Relaxed structures: P63mc Ru7B3(10-10) on P2/c ScTaO4(010)

2 cells of Ru7B3(10-10) on 3 of ScTaO4(010), with [0001] along [100]; the film is strained by +3.8% and +1.2% in the plane and −2.1% along its normal. The learned potential PET-MAD placed the film on the substrate, for up to three pairs of terminations. DFT then relaxed up to 6 Å on each side of the interface, with the rest of the substrate held and the rest of the film rigid, and the same atoms of each slab alone.

The interface (24 B, 96 O, 56 Ru, 24 Sc and 24 Ta atoms), relaxed in r2SCAN+rVV10:
224
Lattice="4.8034 0 0 0.3896 15.3203 0 0 0 48" pbc="T T F"
O 3.561 0.28 6.888
O 1.292 2.287 6.887
O 3.691 5.387 6.888
O 1.422 7.393 6.887
O 3.821 10.493 6.888
O 1.552 12.5 6.887
Sc 4.893 3.837 7.497
Sc 5.023 8.944 7.497
Sc 5.153 14.051 7.497
Ta 2.425 1.281 7.975
Ta 2.554 6.388 7.975
Ta 2.684 11.495 7.975
O 3.543 2.829 8.508
O 1.44 4.843 8.512
O 3.673 7.936 8.508
O 1.57 9.949 8.512
O 3.803 13.043 8.508
O 1.7 15.056 8.512
O 3.469 0.292 9.661
O 1.389 2.269 9.659
O 3.599 5.398 9.661
O 1.519 7.376 9.659
O 3.729 10.505 9.661
O 1.649 12.482 9.659
Ta 2.499 3.832 10.12
Ta 2.629 8.938 10.12
Ta 2.759 14.045 10.12
Sc 0.033 1.276 10.878
Sc 0.163 6.382 10.878
Sc 0.293 11.489 10.878
O 3.742 3.024 11.275
O 1.253 4.637 11.277
O 3.872 8.131 11.275
O 1.383 9.744 11.277
O 4.002 13.238 11.275
O 1.513 14.85 11.277
O 3.681 0.482 12.553
O 1.187 2.072 12.553
O 3.811 5.589 12.553
O 1.317 7.178 12.553
O 3.941 10.695 12.553
O 1.447 12.285 12.553
Sc 0.097 3.83 12.909
Sc 0.227 8.937 12.909
Sc 0.357 14.044 12.909
Ta 2.434 1.277 13.733
Ta 2.564 6.383 13.733
Ta 2.694 11.49 13.733
O 3.522 2.881 14.142
O 1.476 4.779 14.142
O 3.652 7.988 14.142
O 1.605 9.886 14.142
O 3.782 13.095 14.142
O 1.735 14.993 14.142
O 3.458 0.328 15.339
O 1.411 2.226 15.339
O 3.587 5.434 15.339
O 1.541 7.333 15.339
O 3.717 10.541 15.339
O 1.67 12.439 15.339
Ta 2.499 3.83 15.747
Ta 2.629 8.937 15.747
Ta 2.759 14.044 15.747
Sc 0.032 1.277 16.572
Sc 0.162 6.383 16.572
Sc 0.292 11.49 16.572
O 3.746 3.035 16.927
O 1.252 4.625 16.927
O 3.876 8.142 16.927
O 1.382 9.732 16.927
O 4.006 13.249 16.927
O 1.512 14.838 16.927
O 3.681 0.482 18.228
O 1.187 2.072 18.228
O 3.811 5.589 18.228
O 1.317 7.178 18.228
O 3.941 10.695 18.228
O 1.447 12.285 18.228
Sc 0.097 3.83 18.584
Sc 0.227 8.937 18.584
Sc 0.357 14.044 18.584
Ta 2.434 1.277 19.408
Ta 2.564 6.383 19.408
Ta 2.694 11.49 19.408
O 3.522 2.881 19.817
O 1.476 4.779 19.817
O 3.652 7.988 19.817
O 1.605 9.886 19.817
O 3.782 13.095 19.817
O 1.735 14.993 19.817
O 3.458 0.328 21.014
O 1.411 2.226 21.014
O 3.587 5.434 21.014
O 1.541 7.333 21.014
O 3.717 10.541 21.014
O 1.67 12.439 21.014
Ta 2.499 3.83 21.423
Ta 2.629 8.937 21.423
Ta 2.759 14.044 21.423
Sc 0.032 1.277 22.247
Sc 0.162 6.383 22.247
Sc 0.292 11.49 22.247
O 3.746 3.035 22.603
O 1.252 4.625 22.603
O 3.876 8.142 22.603
O 1.382 9.732 22.603
O 4.006 13.249 22.603
O 1.512 14.838 22.603
O 3.701 0.478 23.863
O 1.222 2.097 23.881
O 3.843 5.633 23.95
O 1.333 7.173 23.948
O 3.916 10.665 23.877
O 1.441 12.298 23.854
Sc 0.159 3.875 24.26
Sc 4.99 8.903 24.268
Sc 0.374 14.056 24.262
Ta 2.49 1.337 25.04
Ta 2.654 11.449 25.027
Ta 2.594 6.417 25.142
O 3.609 2.899 25.434
O 1.587 4.758 25.499
O 1.514 9.905 25.474
O 3.823 13.011 25.46
O 1.75 15.068 25.471
O 3.603 8.05 25.565
O 3.607 0.227 26.562
O 1.583 12.542 26.551
O 1.547 2.235 26.686
O 3.578 10.563 26.682
O 3.702 5.503 26.78
O 1.48 7.332 26.768
Ta 2.802 14.028 26.983
Ta 2.636 3.876 27.117
Ta 2.46 8.987 27.18
Sc 0.176 1.167 27.705
Sc 4.999 11.588 27.705
O 3.905 2.816 28.054
Sc 0.193 6.451 28.149
O 1.428 4.786 28.212
O 1.126 9.832 28.177
O 1.832 15.011 28.245
O 3.717 13.027 28.289
O 3.678 8.2 28.449
Ru 4.491 9.888 29.868
Ru 3.674 2.427 30.059
Ru 2.303 4.702 30.193
Ru 2.595 7.545 30.196
Ru 2.695 12.438 30.161
Ru 2.604 15.306 30.239
B 0.153 0.679 30.418
B 0.778 11.656 30.398
B 0.28 4.062 30.49
B 0.764 8.271 30.598
Ru 0.203 6.191 31.02
Ru 0.442 13.855 31.018
Ru 1.342 2.337 31.234
Ru 1.947 10.019 31.406
B 2.909 6.082 31.615
B 3.134 13.852 31.611
Ru 4.291 11.421 32.104
Ru 3.869 0.892 32.195
Ru 3.987 3.815 32.241
Ru 4.169 8.569 32.223
Ru 1.79 7.622 32.742
Ru 1.901 12.375 32.729
Ru 1.581 4.699 32.773
Ru 1.866 15.304 32.77
B 0.526 2.308 33.169
B 0.73 9.978 33.166
Ru 4.115 6.19 33.516
Ru 4.316 13.79 33.484
Ru 2.408 2.34 34.114
Ru 2.691 10.006 34.066
B 2.873 0.139 34.392
B 2.961 4.514 34.376
B 3.087 7.807 34.436
B 3.191 12.202 34.406
Ru 4.781 0.978 34.832
Ru 4.875 3.722 34.842
Ru 0.22 8.648 34.837
Ru 0.3 11.378 34.816
Ru 1.75 6.18 35.033
Ru 1.945 13.84 35.033
Ru 4.152 6.178 36.178
Ru 4.347 13.838 36.178
Ru 2.389 0.938 36.38
Ru 2.498 3.751 36.378
Ru 2.584 8.598 36.38
Ru 2.693 11.411 36.378
B 0.437 0.167 36.812
B 0.552 4.501 36.839
B 0.632 7.827 36.812
B 0.747 12.162 36.839
Ru 4.817 2.349 37.119
Ru 5.012 10.009 37.119
Ru 1.72 6.161 37.712
Ru 1.915 13.821 37.712
B 2.905 2.306 38.027
B 3.099 9.966 38.027
Ru 4.004 4.714 38.458
Ru 4.095 7.635 38.457
Ru 4.199 12.375 38.458
Ru 4.29 15.295 38.457
Ru 1.513 0.887 38.975
Ru 1.622 3.794 38.968
Ru 1.708 8.547 38.975
Ru 1.816 11.454 38.968
B 0.524 6.154 39.544
B 0.719 13.814 39.544
Ru 3.842 2.338 39.975
Ru 4.037 9.998 39.975
Ru 2.601 6.169 40.27
Ru 2.796 13.829 40.27
B 2.694 0.587 40.788
B 2.76 4.073 40.809
B 2.889 8.247 40.788
B 2.955 11.733 40.809
Ru 4.853 4.679 40.903
Ru 4.942 7.642 40.913
Ru 5.048 12.339 40.903
Ru 5.136 15.303 40.913
Ru 1.397 2.334 41.082
Ru 1.592 9.994 41.082

The strained slab of P63mc Ru7B3(10-10) alone (24 B and 56 Ru atoms), relaxed in r2SCAN+rVV10:
80
Lattice="4.8034 0 0 0.3896 15.3203 0 0 0 24" pbc="T T F"
Ru 3.865 2.522 6.519
Ru 4.06 10.182 6.519
Ru 2.519 0.093 6.699
B 0.492 4.218 6.745
Ru 2.627 4.933 6.687
Ru 2.714 7.753 6.699
B 0.686 11.878 6.745
Ru 2.822 12.593 6.687
B 0.417 0.812 6.752
B 0.612 8.472 6.752
Ru 0.431 6.358 7.319
Ru 0.626 14.018 7.319
Ru 1.551 2.515 7.567
Ru 1.746 10.175 7.567
B 3.14 6.323 8.095
B 3.334 13.983 8.094
Ru 4.135 1.039 8.62
Ru 4.229 4.011 8.623
Ru 4.33 8.699 8.62
Ru 4.423 11.672 8.623
Ru 1.723 0.159 9.18
Ru 1.815 4.883 9.166
Ru 1.918 7.819 9.18
Ru 2.009 12.543 9.166
B 0.727 2.496 9.538
B 0.922 10.156 9.538
Ru 4.343 6.345 9.889
Ru 4.538 14.005 9.889
Ru 2.66 2.525 10.474
Ru 2.855 10.185 10.474
B 3.097 0.341 10.8
B 3.2 4.693 10.774
B 3.292 8.001 10.8
B 3.395 12.353 10.774
Ru 0.228 1.165 11.231
Ru 0.313 3.882 11.238
Ru 0.422 8.825 11.231
Ru 0.508 11.542 11.238
Ru 1.965 6.356 11.428
Ru 2.16 14.016 11.428
Ru 4.367 6.354 12.573
Ru 4.562 14.014 12.573
Ru 2.605 1.114 12.774
Ru 2.713 3.927 12.773
Ru 2.799 8.774 12.774
Ru 2.908 11.587 12.773
B 0.652 0.343 13.206
B 0.767 4.677 13.234
B 0.847 8.003 13.206
B 0.962 12.337 13.234
Ru 0.229 2.525 13.513
Ru 0.424 10.185 13.513
Ru 1.935 6.336 14.106
Ru 2.13 13.996 14.106
B 3.12 2.482 14.421
B 3.315 10.142 14.421
Ru 4.115 0.15 14.852
Ru 4.219 4.89 14.852
Ru 4.31 7.811 14.852
Ru 4.414 12.55 14.852
Ru 1.728 1.063 15.37
Ru 1.837 3.97 15.363
Ru 1.923 8.723 15.37
Ru 2.032 11.63 15.363
B 0.739 6.329 15.938
B 0.934 13.99 15.938
Ru 4.057 2.514 16.369
Ru 4.252 10.174 16.369
Ru 2.817 6.344 16.664
Ru 3.011 14.005 16.664
B 2.909 0.762 17.182
B 2.976 4.249 17.203
B 3.104 8.423 17.182
B 3.171 11.909 17.203
Ru 0.159 0.158 17.307
Ru 0.265 4.855 17.298
Ru 0.353 7.818 17.307
Ru 0.46 12.515 17.298
Ru 1.612 2.51 17.476
Ru 1.807 10.17 17.476

The interface (24 B, 96 O, 56 Ru, 24 Sc and 24 Ta atoms), relaxed in r2SCAN+rVV10:
224
Lattice="4.8034 0 0 0.3896 15.3203 0 0 0 50.4" pbc="T T F"
O 3.561 0.28 7.679
O 1.292 2.287 7.678
O 3.691 5.387 7.679
O 1.422 7.393 7.678
O 3.821 10.493 7.679
O 1.552 12.5 7.678
Sc 4.893 3.837 8.288
Sc 5.023 8.944 8.288
Sc 5.153 14.051 8.288
Ta 2.425 1.281 8.766
Ta 2.554 6.388 8.766
Ta 2.684 11.495 8.766
O 3.543 2.829 9.299
O 1.44 4.843 9.303
O 3.673 7.936 9.299
O 1.57 9.949 9.303
O 3.803 13.043 9.299
O 1.7 15.056 9.303
O 3.469 0.292 10.452
O 1.389 2.269 10.45
O 3.599 5.398 10.452
O 1.519 7.376 10.45
O 3.729 10.505 10.452
O 1.649 12.482 10.45
Ta 2.499 3.832 10.911
Ta 2.629 8.938 10.911
Ta 2.759 14.045 10.911
Sc 0.033 1.276 11.67
Sc 0.163 6.382 11.67
Sc 0.293 11.489 11.67
O 3.742 3.024 12.067
O 1.253 4.637 12.068
O 3.872 8.131 12.067
O 1.383 9.744 12.068
O 4.002 13.238 12.067
O 1.513 14.85 12.068
O 3.681 0.482 13.344
O 1.187 2.072 13.344
O 3.811 5.589 13.344
O 1.317 7.178 13.344
O 3.941 10.695 13.344
O 1.447 12.285 13.344
Sc 0.097 3.83 13.7
Sc 0.227 8.937 13.7
Sc 0.357 14.044 13.7
Ta 2.434 1.277 14.524
Ta 2.564 6.383 14.524
Ta 2.694 11.49 14.524
O 3.522 2.881 14.933
O 1.476 4.779 14.933
O 3.652 7.988 14.933
O 1.605 9.886 14.933
O 3.782 13.095 14.933
O 1.735 14.993 14.933
O 3.458 0.328 16.13
O 1.411 2.226 16.13
O 3.587 5.434 16.13
O 1.541 7.333 16.13
O 3.717 10.541 16.13
O 1.67 12.439 16.13
Ta 2.499 3.83 16.539
Ta 2.629 8.937 16.539
Ta 2.759 14.044 16.539
Sc 0.032 1.277 17.363
Sc 0.162 6.383 17.363
Sc 0.292 11.49 17.363
O 3.746 3.035 17.719
O 1.252 4.625 17.719
O 3.876 8.142 17.719
O 1.382 9.732 17.719
O 4.006 13.249 17.719
O 1.512 14.838 17.719
O 3.681 0.482 19.02
O 1.187 2.072 19.02
O 3.811 5.589 19.02
O 1.317 7.178 19.02
O 3.941 10.695 19.02
O 1.447 12.285 19.02
Sc 0.097 3.83 19.375
Sc 0.227 8.937 19.375
Sc 0.357 14.044 19.375
Ta 2.434 1.277 20.2
Ta 2.564 6.383 20.2
Ta 2.694 11.49 20.2
O 3.522 2.881 20.608
O 1.476 4.779 20.608
O 3.652 7.988 20.608
O 1.605 9.886 20.608
O 3.782 13.095 20.608
O 1.735 14.993 20.608
O 3.458 0.328 21.805
O 1.411 2.226 21.805
O 3.587 5.434 21.805
O 1.541 7.333 21.805
O 3.717 10.541 21.805
O 1.67 12.439 21.805
Ta 2.499 3.83 22.214
Ta 2.629 8.937 22.214
Ta 2.759 14.044 22.214
Sc 0.032 1.277 23.039
Sc 0.162 6.383 23.039
Sc 0.292 11.49 23.039
O 3.746 3.035 23.394
O 1.252 4.625 23.394
O 3.876 8.142 23.394
O 1.382 9.732 23.394
O 4.006 13.249 23.394
O 1.512 14.838 23.394
O 3.697 0.481 24.712
O 1.21 2.072 24.697
O 3.826 5.599 24.694
O 1.327 7.184 24.67
O 3.942 10.7 24.696
O 1.457 12.293 24.676
Sc 0.114 3.842 25.041
Sc 5.01 8.917 25.044
Sc 0.36 14.031 25.053
Ta 2.431 1.264 25.875
Ta 2.562 6.394 25.859
Ta 2.682 11.474 25.86
O 1.532 4.761 26.214
O 1.585 9.895 26.211
O 1.765 14.982 26.242
O 3.573 2.85 26.294
O 3.629 7.998 26.295
O 3.775 13.085 26.307
O 1.436 7.333 27.43
O 1.56 12.479 27.425
O 3.5 0.287 27.531
O 1.412 2.239 27.49
O 3.65 5.464 27.486
O 3.669 10.535 27.514
Ta 2.578 3.844 27.852
Ta 2.524 8.946 27.884
Ta 2.752 14.009 27.887
Sc 4.8 1.386 28.649
Sc 4.929 6.481 28.744
Sc 0.295 11.504 28.658
O 1.363 4.811 28.924
O 1.29 9.809 28.922
O 1.567 15.061 28.902
O 3.655 3.003 29.107
O 3.682 12.908 29.128
O 3.521 7.977 29.177
Ru 1.996 4.643 30.907
Ru 2.295 7.527 30.91
Ru 2.408 12.578 30.869
Ru 2.2 15.315 30.873
B 0.057 0.724 31.422
B 0.198 4.025 31.436
B 0.494 8.277 31.422
B 0.646 11.737 31.423
Ru 4.768 6.199 31.719
Ru 4.867 13.854 31.689
Ru 1.554 9.976 32.196
Ru 1.208 2.344 32.262
B 2.641 6.06 32.294
B 2.782 13.929 32.349
Ru 3.491 0.9 32.911
Ru 3.613 3.821 32.91
Ru 3.84 8.562 32.891
Ru 3.93 11.454 32.876
Ru 1.545 12.382 33.423
Ru 1.256 4.716 33.484
Ru 1.476 7.631 33.453
Ru 1.512 15.298 33.473
B 4.8 2.31 33.934
B 0.328 9.985 33.877
Ru 3.764 6.17 34.208
Ru 3.945 13.826 34.19
Ru 2.116 2.35 34.774
Ru 2.38 10.025 34.75
B 2.477 0.125 35.133
B 2.604 4.56 35.123
B 2.853 12.216 35.12
B 2.752 7.788 35.162
Ru 4.66 8.639 35.538
Ru 4.747 11.379 35.538
Ru 4.389 0.965 35.562
Ru 4.495 3.72 35.553
Ru 1.378 6.203 35.777
Ru 1.573 13.82 35.774
Ru 3.786 6.177 36.888
Ru 3.981 13.837 36.888
Ru 2.023 0.937 37.09
Ru 2.132 3.75 37.089
Ru 2.218 8.597 37.09
Ru 2.327 11.41 37.089
B 0.075 0.161 37.518
B 0.27 7.821 37.518
B 0.191 4.511 37.55
B 0.385 12.171 37.55
Ru 4.558 2.353 37.83
Ru 4.753 10.014 37.83
Ru 1.371 6.165 38.462
Ru 1.565 13.826 38.462
B 2.439 2.322 38.637
B 2.634 9.982 38.637
Ru 3.678 4.75 39.195
Ru 3.783 7.609 39.192
Ru 3.873 12.41 39.195
Ru 3.977 15.269 39.192
Ru 1.213 0.896 39.763
Ru 1.308 3.807 39.776
Ru 1.408 8.556 39.763
Ru 1.502 11.467 39.776
Ru 3.61 2.337 40.339
B 4.93 6.147 40.337
Ru 3.805 9.997 40.339
B 5.125 13.808 40.337
Ru 2.2 6.185 41
Ru 2.395 13.846 41
B 2.294 0.601 41.62
B 2.386 4.067 41.623
B 2.489 8.261 41.62
B 2.581 11.728 41.623
Ru 4.352 0.118 41.692
Ru 4.435 4.571 41.702
Ru 4.547 7.778 41.692
Ru 4.63 12.231 41.702
Ru 0.872 2.332 42.055
Ru 1.066 9.992 42.055
Ru 3.146 2.334 42.785
Ru 3.341 9.995 42.785

The strained slab of P63mc Ru7B3(10-10) alone (24 B and 56 Ru atoms), relaxed in r2SCAN+rVV10:
80
Lattice="4.8034 0 0 0.3896 15.3203 0 0 0 25.6" pbc="T T F"
Ru 2.108 4.745 6.891
Ru 2.175 7.485 6.905
Ru 2.303 12.405 6.891
Ru 2.37 15.145 6.905
B 0.131 0.603 7.258
B 0.249 3.997 7.266
B 0.326 8.263 7.258
B 0.444 11.657 7.266
Ru 4.685 6.141 7.525
Ru 4.88 13.801 7.525
Ru 1.225 2.277 8.111
Ru 1.419 9.938 8.111
B 2.608 6.092 8.32
B 2.803 13.753 8.32
Ru 3.568 0.845 8.798
Ru 3.663 3.761 8.81
Ru 3.763 8.506 8.798
Ru 3.858 11.422 8.81
Ru 1.271 4.663 9.383
Ru 1.383 7.589 9.4
Ru 1.466 12.323 9.383
Ru 1.577 15.249 9.4
B 4.857 2.272 9.804
B 5.052 9.932 9.804
Ru 3.78 6.123 10.109
Ru 3.975 13.783 10.109
Ru 2.151 2.309 10.663
Ru 2.345 9.969 10.663
B 2.524 0.086 11.049
B 2.638 4.498 11.019
B 2.719 7.746 11.049
B 2.833 12.158 11.019
Ru 4.436 0.925 11.457
Ru 4.534 3.663 11.461
Ru 4.631 8.585 11.457
Ru 4.729 11.323 11.461
Ru 1.384 6.126 11.675
Ru 1.579 13.786 11.675
Ru 3.794 6.125 12.794
Ru 3.989 13.785 12.794
Ru 2.031 0.885 12.996
Ru 2.14 3.698 12.994
Ru 2.226 8.545 12.996
Ru 2.335 11.358 12.994
B 0.083 0.108 13.424
B 0.278 7.768 13.424
B 0.198 4.459 13.456
B 0.393 12.119 13.456
Ru 4.566 2.301 13.736
Ru 4.76 9.961 13.736
Ru 1.378 6.113 14.368
Ru 1.573 13.773 14.368
B 2.447 2.269 14.543
B 2.642 9.929 14.543
Ru 3.686 4.698 15.101
Ru 3.79 7.556 15.098
Ru 3.881 12.358 15.101
Ru 3.985 15.217 15.098
Ru 1.221 0.844 15.669
Ru 1.315 3.754 15.681
Ru 1.416 8.504 15.669
Ru 1.51 11.414 15.681
Ru 3.618 2.284 16.245
B 4.938 6.095 16.243
Ru 3.812 9.944 16.245
B 5.133 13.755 16.243
Ru 2.208 6.133 16.906
Ru 2.403 13.793 16.906
B 2.301 0.548 17.526
B 2.394 4.015 17.529
B 2.496 8.208 17.526
B 2.589 11.675 17.529
Ru 4.36 0.065 17.598
Ru 4.443 4.518 17.608
Ru 4.555 7.725 17.598
Ru 4.637 12.178 17.608
Ru 0.879 2.28 17.961
Ru 1.074 9.94 17.961
Ru 3.154 2.282 18.69
Ru 3.349 9.942 18.69

The interface (24 B, 96 O, 56 Ru, 24 Sc and 24 Ta atoms), relaxed in r2SCAN+rVV10:
224
Lattice="4.8034 0 0 0.3896 15.3203 0 0 0 48" pbc="T T F"
O 3.561 0.28 6.773
O 1.292 2.287 6.772
O 3.691 5.387 6.773
O 1.422 7.393 6.772
O 3.821 10.493 6.773
O 1.552 12.5 6.772
Sc 4.893 3.837 7.382
Sc 5.023 8.944 7.382
Sc 5.153 14.051 7.382
Ta 2.425 1.281 7.86
Ta 2.554 6.388 7.86
Ta 2.684 11.495 7.86
O 3.543 2.829 8.392
O 1.44 4.843 8.397
O 3.673 7.936 8.392
O 1.57 9.949 8.397
O 3.803 13.043 8.392
O 1.7 15.056 8.397
O 3.469 0.292 9.546
O 1.389 2.269 9.543
O 3.599 5.398 9.546
O 1.519 7.376 9.543
O 3.729 10.505 9.546
O 1.649 12.482 9.543
Ta 2.499 3.832 10.004
Ta 2.629 8.938 10.004
Ta 2.759 14.045 10.004
Sc 0.033 1.276 10.763
Sc 0.163 6.382 10.763
Sc 0.293 11.489 10.763
O 3.742 3.024 11.16
O 1.253 4.637 11.161
O 3.872 8.131 11.16
O 1.383 9.744 11.161
O 4.002 13.238 11.16
O 1.513 14.85 11.161
O 3.681 0.482 12.438
O 1.187 2.072 12.438
O 3.811 5.589 12.438
O 1.317 7.178 12.438
O 3.941 10.695 12.438
O 1.447 12.285 12.438
Sc 0.097 3.83 12.793
Sc 0.227 8.937 12.793
Sc 0.357 14.044 12.793
Ta 2.434 1.277 13.618
Ta 2.564 6.383 13.618
Ta 2.694 11.49 13.618
O 3.522 2.881 14.026
O 1.476 4.779 14.026
O 3.652 7.988 14.026
O 1.605 9.886 14.026
O 3.782 13.095 14.026
O 1.735 14.993 14.026
O 3.458 0.328 15.223
O 1.411 2.226 15.223
O 3.587 5.434 15.223
O 1.541 7.333 15.223
O 3.717 10.541 15.223
O 1.67 12.439 15.223
Ta 2.499 3.83 15.632
Ta 2.629 8.937 15.632
Ta 2.759 14.044 15.632
Sc 0.032 1.277 16.457
Sc 0.162 6.383 16.457
Sc 0.292 11.49 16.457
O 3.746 3.035 16.812
O 1.252 4.625 16.812
O 3.876 8.142 16.812
O 1.382 9.732 16.812
O 4.006 13.249 16.812
O 1.512 14.838 16.812
O 3.681 0.482 18.113
O 1.187 2.072 18.113
O 3.811 5.589 18.113
O 1.317 7.178 18.113
O 3.941 10.695 18.113
O 1.447 12.285 18.113
Sc 0.097 3.83 18.469
Sc 0.227 8.937 18.469
Sc 0.357 14.044 18.469
Ta 2.434 1.277 19.293
Ta 2.564 6.383 19.293
Ta 2.694 11.49 19.293
O 3.522 2.881 19.702
O 1.476 4.779 19.702
O 3.652 7.988 19.702
O 1.605 9.886 19.702
O 3.782 13.095 19.702
O 1.735 14.993 19.702
O 3.458 0.328 20.899
O 1.411 2.226 20.899
O 3.587 5.434 20.899
O 1.541 7.333 20.899
O 3.717 10.541 20.899
O 1.67 12.439 20.899
Ta 2.499 3.83 21.307
Ta 2.629 8.937 21.307
Ta 2.759 14.044 21.307
Sc 0.032 1.277 22.132
Sc 0.162 6.383 22.132
Sc 0.292 11.49 22.132
O 3.746 3.035 22.488
O 1.252 4.625 22.488
O 3.876 8.142 22.488
O 1.382 9.732 22.488
O 4.006 13.249 22.488
O 1.512 14.838 22.488
O 1.465 12.291 23.742
O 3.704 0.516 23.834
O 1.203 2.092 23.822
O 3.817 5.6 23.788
O 1.323 7.177 23.777
O 3.962 10.674 23.776
Sc 0.374 14.046 24.113
Sc 4.894 3.85 24.155
Sc 5.006 8.898 24.15
Ta 2.674 11.447 24.921
Ta 2.458 1.34 25.001
Ta 2.537 6.353 24.97
O 1.5 4.742 25.329
O 1.621 9.855 25.296
O 3.799 13.07 25.312
O 1.786 15.006 25.298
O 3.53 2.915 25.448
O 3.7 7.923 25.465
O 1.503 7.345 26.549
O 1.629 12.414 26.463
O 3.503 0.333 26.645
O 3.555 5.421 26.574
O 3.7 10.556 26.598
O 1.411 2.177 26.7
Ta 2.787 14.044 26.813
Ta 2.574 8.967 27.006
Ta 2.518 3.817 27.099
Sc 4.809 6.541 27.66
Sc 0.34 11.494 27.749
Sc 0.083 1.216 27.946
O 1.093 4.788 27.892
O 1.459 14.73 27.975
O 1.312 9.783 28.05
O 3.879 13.127 28.125
O 3.666 2.804 28.255
O 3.606 8.106 28.331
Ru 2.201 5.471 29.46
Ru 2.157 13.338 29.461
Ru 3.223 3.08 30.308
Ru 4.606 13.28 30.272
Ru 4.608 5.603 30.43
Ru 3.211 7.818 30.485
Ru 3.109 0.292 30.617
Ru 3.276 11.074 30.615
B 1.187 7.29 30.705
B 1.246 11.62 30.656
B 1.457 14.938 30.775
B 1.413 3.936 30.856
Ru 0.834 1.742 31.226
Ru 0.924 9.489 31.32
B 3.645 9.409 31.921
Ru 2.524 13.268 31.948
B 3.582 1.814 31.975
Ru 2.381 5.703 31.952
Ru 4.794 4.152 32.517
Ru 4.802 7.12 32.548
Ru 4.918 11.841 32.529
Ru 5.077 14.744 32.54
Ru 2.392 3.231 33.033
Ru 2.26 0.358 33.137
Ru 2.415 8.041 33.085
Ru 2.492 10.887 33.134
B 1.16 5.584 33.65
B 1.391 13.238 33.67
Ru 4.728 1.774 33.84
Ru 4.892 9.464 33.826
Ru 3.303 5.613 34.462
Ru 3.488 13.292 34.477
B 3.581 0.157 34.772
B 3.643 3.41 34.773
B 3.768 7.824 34.751
B 3.839 11.081 34.788
Ru 0.765 4.215 35.208
Ru 0.876 7.024 35.207
Ru 0.96 11.875 35.208
Ru 1.071 14.685 35.207
Ru 2.333 1.793 35.409
Ru 2.528 9.453 35.409
Ru 4.735 1.791 36.553
Ru 4.929 9.451 36.553
Ru 3.17 4.223 36.75
Ru 3.278 7.015 36.743
Ru 3.365 11.883 36.75
Ru 3.473 14.675 36.743
B 1.158 0.136 37.189
B 1.236 3.426 37.159
B 1.353 7.796 37.189
B 1.43 11.086 37.159
Ru 0.845 5.627 37.536
Ru 1.04 13.287 37.536
Ru 2.325 1.783 38.068
Ru 2.52 9.443 38.068
B 3.62 5.587 38.381
B 3.815 13.247 38.381
Ru 4.612 0.312 38.835
Ru 4.717 3.253 38.83
Ru 4.807 7.973 38.835
Ru 4.912 10.913 38.83
Ru 2.288 4.184 39.404
Ru 2.384 7.059 39.387
Ru 2.483 11.844 39.404
Ru 2.579 14.719 39.387
B 1.16 1.75 39.855
B 1.354 9.41 39.855
Ru 4.727 5.599 40.161
Ru 4.922 13.259 40.161
Ru 3.23 1.794 40.671
Ru 3.425 9.454 40.671
B 3.665 3.879 40.931
B 3.766 7.354 40.939
B 3.86 11.539 40.931
B 3.961 15.014 40.939
Ru 0.668 0.403 41.289
Ru 0.741 3.127 41.286
Ru 0.863 8.063 41.289
Ru 0.936 10.787 41.286

The strained slab of P63mc Ru7B3(10-10) alone (24 B and 56 Ru atoms), relaxed in r2SCAN+rVV10:
80
Lattice="4.8034 0 0 0.3896 15.3203 0 0 0 25.6" pbc="T T F"
Ru 1.966 5.523 6.905
Ru 2.161 13.185 6.905
Ru 4.469 5.56 7.674
Ru 4.664 13.22 7.674
Ru 3.001 0.127 7.964
Ru 3.11 3.365 7.976
B 1.019 3.779 8.022
Ru 3.196 7.787 7.964
Ru 3.304 11.025 7.976
B 1.214 11.44 8.023
B 1.171 7.269 8.097
B 1.366 14.929 8.097
Ru 0.695 1.751 8.723
Ru 0.89 9.411 8.723
B 3.422 1.705 9.338
B 3.617 9.365 9.338
Ru 2.326 5.562 9.36
Ru 2.52 13.222 9.36
Ru 4.724 4.128 9.915
Ru 4.812 7.007 9.915
Ru 4.919 11.788 9.916
Ru 5.007 14.667 9.915
Ru 2.208 0.291 10.502
Ru 2.311 3.18 10.504
Ru 2.402 7.952 10.502
Ru 2.506 10.84 10.504
B 1.171 5.528 11.056
B 1.366 13.188 11.056
Ru 4.666 1.721 11.232
Ru 4.861 9.381 11.232
Ru 3.283 5.562 11.878
Ru 3.478 13.222 11.878
B 3.541 0.096 12.158
B 3.614 3.345 12.186
B 3.736 7.756 12.158
B 3.808 11.005 12.186
Ru 0.728 4.148 12.607
Ru 0.838 6.958 12.606
Ru 0.922 11.808 12.607
Ru 1.033 14.618 12.606
Ru 2.295 1.726 12.808
Ru 2.49 9.386 12.808
Ru 4.697 1.724 13.952
Ru 4.892 9.384 13.952
Ru 3.132 4.156 14.149
Ru 3.241 6.948 14.143
Ru 3.327 11.816 14.149
Ru 3.435 14.608 14.143
B 1.121 0.069 14.588
B 1.198 3.359 14.558
B 1.315 7.729 14.588
B 1.393 11.019 14.558
Ru 0.808 5.561 14.935
Ru 1.003 13.221 14.935
Ru 2.287 1.716 15.467
Ru 2.482 9.377 15.467
B 3.583 5.52 15.781
B 3.778 13.18 15.781
Ru 4.575 0.246 16.234
Ru 4.679 3.186 16.229
Ru 4.769 7.906 16.234
Ru 4.874 10.846 16.229
Ru 2.251 4.117 16.803
Ru 2.346 6.992 16.786
Ru 2.446 11.778 16.803
Ru 2.541 14.652 16.786
B 1.122 1.683 17.254
B 1.317 9.343 17.254
Ru 4.689 5.532 17.56
Ru 4.884 13.192 17.56
Ru 3.193 1.727 18.07
Ru 3.388 9.387 18.07
B 3.627 3.812 18.33
B 3.729 7.287 18.338
B 3.822 11.473 18.33
B 3.924 14.948 18.338
Ru 0.631 0.336 18.689
Ru 0.703 3.06 18.685
Ru 0.826 7.996 18.689
Ru 0.898 10.72 18.685
